Relaxed surfaces of Ba2In2O5 (Ima2)

Miller indices refer to the conventional cell with roughly a = 16.8 Å, b = 6.1 Å, c = 6.0 Å. A slab's termination, or an adsorbate's site, needn't be the most stable one. Unless it was free, the lattice is the bulk crystal's, which may come from another functional.

A (110) slab (16 Ba, 16 In and 40 O atoms), relaxed in r2SCAN with the first 26 atoms held:
72
Lattice="9.3892 0 0 -3.8119 11.3415 0 0 0 27.3182" pbc="T T F"
In 5.536 2.054 11.855
O 7.549 2.401 11.878
In 3.63 7.725 11.855
O 5.643 8.072 11.878
O 0.179 4.813 12.149
O -1.727 10.484 12.149
O 1.149 1.984 12.197
O -0.757 7.654 12.197
Ba 2.694 4.088 13.12
Ba 0.788 9.759 13.12
O 4.191 1.273 13.179
O 2.285 6.944 13.179
In 2.005 0.671 13.659
In 0.099 6.342 13.659
O 7.383 5.501 14.139
O 5.477 11.172 14.139
Ba -0.607 2.979 14.199
Ba -2.513 8.65 14.199
O 1.895 2.234 15.122
O -0.011 7.905 15.122
O 0.959 5.075 15.169
O -0.947 10.746 15.169
O 4.025 4.373 15.44
O 2.119 10.043 15.44
In 5.839 5.312 15.463
In 3.933 10.982 15.463
O 3.243 10.038 8.129
O 5.09 4.862 8.311
Ba 6.757 2.984 8.532
Ba 5.242 7.437 8.459
In 4.902 11.093 8.46
O -0.378 1.542 9.236
O -3.035 10.087 9.38
O -2.03 7.224 9.524
O -1.041 4.427 9.558
In 3.667 4.6 9.713
In 1.877 10.315 9.698
O 2.029 3.444 9.806
O 0.056 9.499 9.84
Ba 0.449 6.553 9.918
O 5.335 1.031 9.984
Ba 2.591 0.85 10.067
O 3.267 6.638 10.101
In 0.099 3.191 10.739
In -1.834 8.861 10.75
O 4.746 3.929 11.402
O 2.873 9.661 11.425
Ba 6.882 5.503 11.523
Ba 4.949 11.202 11.716
Ba 2.694 7.284 15.596
Ba 4.592 1.562 15.798
O 7.251 1.61 15.918
O 5.267 7.318 15.892
In 2.061 3.853 16.557
In 0.063 9.481 16.586
O 6.713 4.659 17.251
Ba -0.449 6.136 17.267
O 4.758 10.286 17.311
Ba 1.592 0.63 17.391
O 0.21 3.236 17.496
O -1.677 8.538 17.493
In 7.659 2.789 17.619
In 5.709 8.444 17.611
O 3.187 2.627 17.78
O 0.238 11.145 17.768
O 2.332 5.523 17.963
O 1.432 8.422 18.064
In 2.817 7.24 18.845
Ba 2.404 10.938 18.756
Ba 4.691 4.072 18.899
O 6.388 2.093 19.01
O 4.749 7.499 19.227

A (010) slab (16 Ba, 16 In and 40 O atoms), relaxed in r2SCAN:
72
Lattice="5.9825 0 0 0 16.7092 0 0 0 28.0199" pbc="T T F"
O 1.292 8.385 8.241
O 1.292 16.679 8.241
O 0.744 12.532 8.793
O 3.293 2.274 9.161
O 3.293 6.081 9.161
In 2.694 12.532 9.183
Ba 5.969 1.847 9.26
Ba 5.969 6.507 9.26
Ba 5.965 10.248 9.418
Ba 5.965 14.816 9.418
In 2.851 0.129 9.485
In 2.851 8.225 9.485
In 2.89 4.177 9.748
O 3.277 10.668 9.683
O 3.277 14.395 9.683
O 0.824 4.177 10.182
O 4.512 0.118 10.761
O 4.512 8.236 10.761
O 1.52 0.195 11.127
O 1.52 8.16 11.127
O 3.759 4.177 11.659
In 5.806 4.177 12.036
O 0.151 10.644 12.131
O 0.151 14.42 12.131
Ba 2.96 10.18 12.363
Ba 2.96 14.884 12.363
In 5.951 8.371 12.473
In 5.951 16.693 12.473
Ba 2.962 1.869 12.603
Ba 2.962 6.486 12.603
O 0.089 2.298 12.789
O 0.089 6.057 12.789
In 5.8 12.532 12.846
O 3.753 12.532 13.301
O 4.399 8.495 13.872
O 4.399 16.569 13.872
O 1.408 8.495 14.148
O 1.408 16.569 14.148
O 0.761 12.532 14.719
O 3.08 2.298 15.231
O 3.08 6.057 15.231
In 2.809 12.532 15.174
Ba 5.954 1.869 15.416
Ba 5.954 6.486 15.416
In 2.96 8.371 15.547
In 2.96 16.693 15.547
Ba 5.951 10.18 15.657
Ba 5.951 14.884 15.657
O 3.142 10.644 15.889
O 3.142 14.42 15.889
In 2.815 4.177 15.984
O 0.767 4.177 16.361
O 4.511 0.195 16.893
O 4.511 8.16 16.893
O 1.521 0.118 17.258
O 1.521 8.236 17.258
O 3.815 4.177 17.838
In 5.881 4.177 18.272
O 0.286 10.668 18.337
O 0.286 14.395 18.337
In 5.842 0.129 18.535
In 5.842 8.225 18.535
Ba 2.973 10.248 18.602
Ba 2.973 14.816 18.602
Ba 2.978 1.847 18.76
Ba 2.978 6.507 18.76
In 5.686 12.532 18.837
O 0.302 2.274 18.859
O 0.302 6.081 18.859
O 3.736 12.532 19.226
O 4.283 8.385 19.779
O 4.283 16.679 19.779

A (110) slab (8 Ba, 8 In and 20 O atoms), relaxed in r2SCAN with the first 15 atoms held:
36
Lattice="5.9825 0 0 2.9912 8.8999 0 0 0 26.8381" pbc="T T F"
O 3.751 5.754 11.452
Ba 2.965 8.281 11.495
In 5.799 5.902 11.855
O 6.111 7.92 11.878
O 1.477 1.704 12.149
O 4.468 1.721 12.197
Ba 2.965 3.856 13.12
O 6.111 4.378 13.179
In 5.985 2.115 13.659
O 3.12 8.751 14.139
Ba 2.965 0.373 14.199
O 4.468 2.508 15.122
O 1.477 2.526 15.169
O 3.12 5.209 15.44
In 2.808 7.227 15.463
In 2.963 8.773 8.012
O 3.247 6.677 8.447
Ba 5.902 7.273 8.61
O 4.449 0.303 9.405
O 1.447 0.425 9.416
In 2.813 5.104 9.705
O 3.2 3.131 9.838
O 6.712 5.301 10.017
Ba 5.922 2.75 10.16
In 2.984 1.152 10.746
O 6.709 7.349 15.725
Ba 5.955 4.86 15.916
In 2.994 3.069 16.549
O 3.729 7.786 17.279
O 3.167 1.078 17.382
Ba 5.948 1.583 17.421
In 5.824 8 17.555
O 1.496 3.749 17.815
O 4.461 3.792 17.836
Ba 2.883 5.663 18.803
O 6.506 6.613 18.815

A (211) slab (12 Ba, 12 In and 30 O atoms), relaxed in r2SCAN with the first 18 atoms held:
54
Lattice="8.5691 0 0 -0.1079 9.3885 0 0 0 26.346" pbc="T T F"
O 8.243 2.101 11.711
O 2.143 4.186 11.781
Ba 2.039 6.83 11.79
Ba 6.458 6.77 11.906
O 4.431 1.891 12.121
In 4.135 3.901 12.337
O 4.262 8.29 12.637
In 0.406 3.654 12.819
O -0.023 8.529 12.76
O 8.243 5.459 13.433
Ba 6.432 0.681 13.451
Ba 2.281 0.622 13.567
O 4.431 5.249 13.842
O 2.137 7.329 14.512
O 1.081 2.752 14.577
In -0.002 7.434 14.602
In 4.283 7.434 14.602
O 6.422 7.568 14.635
O 6.292 6.123 8.176
Ba 6.302 8.704 8.276
Ba 2.096 8.497 8.391
O 8.371 3.703 8.639
O 2.46 5.395 8.57
O 0.097 0.626 8.78
In 8.265 5.625 8.791
O 4.307 1.036 8.871
In 4.414 5.718 9.027
Ba 2.007 2.777 9.416
Ba 6.442 2.538 9.729
O 4.141 7.626 9.734
O 0.061 7.247 9.902
O 5.18 4.663 10.694
In 0.047 0.102 10.817
In 4.309 0.105 10.811
O 6.379 9.321 10.777
O 2.163 0.091 10.856
O 4.106 0.164 15.372
Ba 6.417 4.785 15.508
Ba 2.265 4.804 15.617
O 6.579 2.121 15.7
O 0.233 9.255 16.071
In 0.006 1.88 16.169
O 0.018 6.289 16.469
O 4.393 6.595 16.611
In 4.835 1.583 16.769
O 4.244 3.556 16.928
Ba 6.518 8.067 17.379
Ba 2.458 8.302 17.356
O 0.535 3.26 17.545
O 4.757 0.175 18.2
In 0.121 5.124 18.177
In 4.347 5.189 18.182
O 6.501 5.488 18.38
O 2.257 5.705 18.42

A (310) slab (24 Ba, 24 In and 60 O atoms), relaxed in r2SCAN with the first 42 atoms held:
108
Lattice="11.965 0 0 2.9912 12.4292 0 0 0 28.1377" pbc="T T F"
Ba 2.965 1.293 11.853
Ba 8.948 1.293 11.853
O 4.468 11.365 11.99
O 7.459 11.403 12.024
O 10.451 11.365 11.99
O 13.442 11.403 12.024
In 2.808 5.366 12.367
In 8.79 5.366 12.367
Ba 2.965 9.004 12.486
Ba 8.948 9.004 12.486
O 6.742 5.684 12.656
O 12.725 5.684 12.656
O 6.111 8.862 12.993
O 12.094 8.862 12.993
In 0.003 0 13.137
In 5.985 0 13.137
O 3.12 3.567 13.282
O 9.103 3.567 13.282
O 3.751 6.745 13.619
O 9.734 6.745 13.619
Ba 5.957 3.425 13.788
Ba 11.939 3.425 13.788
In 5.799 7.063 13.908
In 11.782 7.063 13.908
O 4.468 1.027 14.251
O 10.451 1.027 14.251
O 1.477 1.064 14.285
O 7.459 1.064 14.285
Ba 5.957 11.136 14.422
Ba 11.939 11.136 14.422
O 3.12 10.645 14.612
O 9.103 10.645 14.612
In 2.994 2.271 15.199
In 8.977 2.271 15.199
O 6.111 6.326 15.787
O 12.094 6.326 15.787
Ba 2.965 5.835 15.976
Ba 8.948 5.835 15.976
O 1.477 3.479 16.114
O 4.468 3.516 16.148
O 7.459 3.479 16.114
O 10.451 3.516 16.148
O 2.93 6.903 7.539
O 8.912 6.903 7.539
Ba 2.707 4.612 8.133
Ba 8.689 4.612 8.133
O 0.73 1.131 8.306
O 6.713 1.131 8.306
In 2.683 0.771 8.493
In 8.666 0.771 8.493
O 3.759 2.347 9.142
O 9.742 2.347 9.142
O 6.344 4.406 9.11
O 12.326 4.406 9.11
In 2.982 7.885 9.22
In 8.965 7.885 9.22
O 6.239 11.531 9.355
O 12.221 11.531 9.355
In 5.81 2.545 9.613
In 11.793 2.545 9.613
Ba 2.915 11.387 9.781
Ba 8.897 11.387 9.781
O 7.459 8.855 10.217
O 13.441 8.855 10.217
O 4.415 8.995 10.174
O 10.397 8.995 10.174
Ba 5.928 6.598 10.343
Ba 11.91 6.598 10.343
O 3.171 6.037 10.44
O 9.154 6.037 10.44
In 5.977 10.129 11.083
In 11.959 10.129 11.083
O 6.043 1.618 11.429
O 12.026 1.618 11.429
In 2.804 9.972 16.543
In 8.787 9.972 16.543
Ba 5.951 1.168 16.754
Ba 11.934 1.168 16.754
O 6.712 10.191 16.796
O 12.695 10.191 16.796
O 3.016 0.987 17.026
O 8.999 0.987 17.026
O 3.333 8.116 17.207
O 9.315 8.116 17.207
In 5.961 4.456 17.418
In 11.943 4.456 17.418
Ba 6.022 7.875 17.947
Ba 12.004 7.875 17.947
O 3.706 11.236 17.93
O 9.689 11.236 17.93
In 5.777 11.645 18.036
In 11.759 11.645 18.036
O 1.523 5.668 18.268
O 7.506 5.668 18.268
O 4.436 5.645 18.451
O 10.419 5.645 18.451
O 6.212 2.79 18.64
O 12.195 2.79 18.64
Ba 2.826 3.15 18.607
Ba 8.809 3.15 18.607
In 2.975 6.906 19.054
In 8.958 6.906 19.054
O 6.389 11.431 19.914
O 12.372 11.431 19.914
O 2.106 8.362 20.046
O 8.089 8.362 20.046
Ba 2.648 10.706 20.309
Ba 8.631 10.706 20.309
